Relaxed surfaces of SnCuRh2 (Fm-3m)

Miller indices refer to the conventional cell with roughly a = 6.1 Å. A slab's termination, or an adsorbate's site, needn't be the most stable one. Unless it was free, the lattice is the bulk crystal's, which may come from another functional.

A (110) slab with C added as an adsorbate (CCu8Rh16Sn8), relaxed in RPBE with the first 16 atoms held:
33
Lattice="4.4281 6.2623 0 -4.4281 6.2623 0 0 0 20.9822" pbc="T T F"
Sn 0 0 5.811
Sn 0 6.262 5.811
Cu 0 3.131 5.893
Cu 0 9.393 5.893
Rh -2.214 4.668 6.032
Rh 2.214 4.668 6.032
Rh -2.214 7.856 6.032
Rh 2.214 7.856 6.032
Rh 0 1.56 8.101
Rh 0 4.702 8.101
Cu -2.214 6.262 8.139
Cu 2.214 6.262 8.139
Rh 0 7.822 8.101
Rh 0 10.964 8.101
Sn -2.214 3.131 8.202
Sn 2.214 3.131 8.202
Sn 0 6.262 10.236
Sn 0 0 10.282
Cu 0 3.112 10.326
Cu 0 9.413 10.325
Rh -2.189 4.7 10.403
Rh 2.189 4.7 10.403
Rh -2.189 7.825 10.403
Rh 2.189 7.825 10.403
Rh 0 1.53 12.451
Rh 0 4.727 12.537
Rh 0 7.798 12.538
Rh 0 10.995 12.451
Sn -2.214 3.131 12.667
Sn 2.214 3.131 12.667
Cu -2.197 6.262 12.7
Cu 2.197 6.262 12.7
C 0 6.262 13.54
